Relaxed surfaces of ZnIn2SeAs2 (Imm2)

Miller indices refer to the conventional cell with roughly a = 4.2 Å, b = 12.6 Å, c = 6.0 Å. A slab's termination, or an adsorbate's site, needn't be the most stable one. Unless it was free, the lattice is the bulk crystal's, which may come from another functional.

A (010) slab (4 As, 4 In, 2 Se and 2 Zn atoms), relaxed in r2SCAN with the first 4 atoms held:
12
Lattice="4.2432 0 0 0 5.9364 0 0 0 25.0262" pbc="T T F"
In 0 0.011 11.349
As 2.122 1.528 11.514
Zn 2.122 2.92 13.512
Se 0 4.332 13.512
Se 2.122 1.477 7.075
Zn 0 0.383 7.657
As 0 4.468 9.175
In 2.122 2.949 9.291
As 2.122 1.475 15.479
In 0 5.909 15.763
In 2.122 3.305 17.309
As 0 4.607 18.064

A (010) slab (8 As, 8 In, 4 Se and 4 Zn atoms), relaxed in r2SCAN:
24
Lattice="4.2432 0 0 0 11.8728 0 0 0 27.0247" pbc="T T F"
Se 2.122 1.406 7.094
Zn 0 0.407 7.676
As 0 4.573 8.902
As 0 10.346 9.149
In 2.122 3.075 9.249
In 2.122 9.018 9.778
In 0 5.699 11.224
In 0 0.017 11.383
As 2.122 1.518 11.439
As 2.122 7.24 11.599
Zn 2.122 2.801 13.512
Se 0 4.224 13.512
Zn 2.122 8.755 13.512
Se 0 10.187 13.512
As 2.122 7.24 15.425
In 0 0.017 15.641
As 2.122 1.518 15.585
In 0 5.699 15.8
In 2.122 9.018 17.246
In 2.122 3.075 17.776
As 0 10.346 17.876
As 0 4.573 18.123
Zn 0 0.407 19.348
Se 2.122 1.406 19.93

A (132) slab (10 As, 10 In, 5 Se and 5 Zn atoms), relaxed in r2SCAN with the first 6 atoms held:
30
Lattice="7.3169 0 0 -0.0525 10.3565 0 0 0 22.947" pbc="T T F"
Se 4.918 4.421 11.387
Zn 4.876 6.969 11.437
As 7.173 7.779 11.445
In 0.052 0.031 11.504
In 2.388 3.483 11.455
As 2.53 0.876 11.56
As 2.499 0.714 6.941
As 5.117 4.149 6.978
Se -0.001 7.911 7.218
In 2.779 3.21 7.631
In 5.098 6.582 7.764
Zn 0.348 10.293 7.787
In 3.555 0.072 9.246
Zn 6.064 3.556 9.18
Se 6.117 1.002 9.316
As 1.091 4.29 9.305
In 1.222 6.899 9.369
As 3.659 7.815 9.504
As 5.942 0.926 13.531
Se 3.679 7.893 13.507
Zn 3.642 0.093 13.603
In 1.136 6.974 13.623
In 6.092 3.543 13.723
As 1.269 4.36 13.656
Zn 2.816 3.316 15.163
In 0.217 10.191 15.186
In 5.215 6.66 15.307
Se 2.58 0.911 15.687
As 4.894 4.198 15.976
As 0.183 7.74 16.004

A (100) slab (10 As, 10 In, 5 Se and 5 Zn atoms), relaxed in r2SCAN:
30
Lattice="5.9364 0 0 0 12.6847 0 0 0 22.8264" pbc="T T F"
As 4.37 1.989 6.865
As 4.37 10.695 6.865
Se 4.41 6.342 7.183
Zn 5.541 0 7.627
In 5.665 4.057 7.656
In 5.665 8.628 7.656
In 3.122 2.106 9.185
In 3.122 10.578 9.185
Se 1.44 0 9.32
As 1.686 4.322 9.307
Zn 3.055 6.342 9.273
As 1.686 8.363 9.307
Zn 0.035 0 11.413
As 4.549 1.992 11.413
In 0.124 4.142 11.413
Se 4.453 6.342 11.413
In 0.124 8.543 11.413
As 4.549 10.693 11.413
Se 1.44 0 13.506
As 1.686 4.322 13.52
As 1.686 8.363 13.52
In 3.122 2.106 13.641
Zn 3.055 6.342 13.554
In 3.122 10.578 13.641
Zn 5.541 0 15.199
In 5.665 4.057 15.17
In 5.665 8.628 15.17
Se 4.41 6.342 15.644
As 4.37 1.989 15.961
As 4.37 10.695 15.961

A (011) slab (6 As, 6 In, 3 Se and 3 Zn atoms), relaxed in r2SCAN with the first 6 atoms held:
18
Lattice="4.2432 0 0 2.1216 7.0026 0 0 0 29.1909" pbc="T T F"
Se 2.122 3.094 12.547
In 2.122 5.739 13.093
As 4.243 6.232 14.536
In 2.122 1.82 14.927
As 4.243 2.612 16.23
Zn 4.243 5.012 16.644
Se 2.122 0.451 7.076
In 2.122 2.693 8.153
As 4.243 3.78 9.163
In 4.243 6.409 9.441
As 4.243 0.07 10.853
Zn 4.243 2.473 11.27
Se 2.122 5.539 18.005
In 4.243 1.184 18.399
As 2.122 1.814 19.815
In 2.122 4.384 20.547
Zn 4.243 6.974 21.218
As 4.243 4.841 22.047
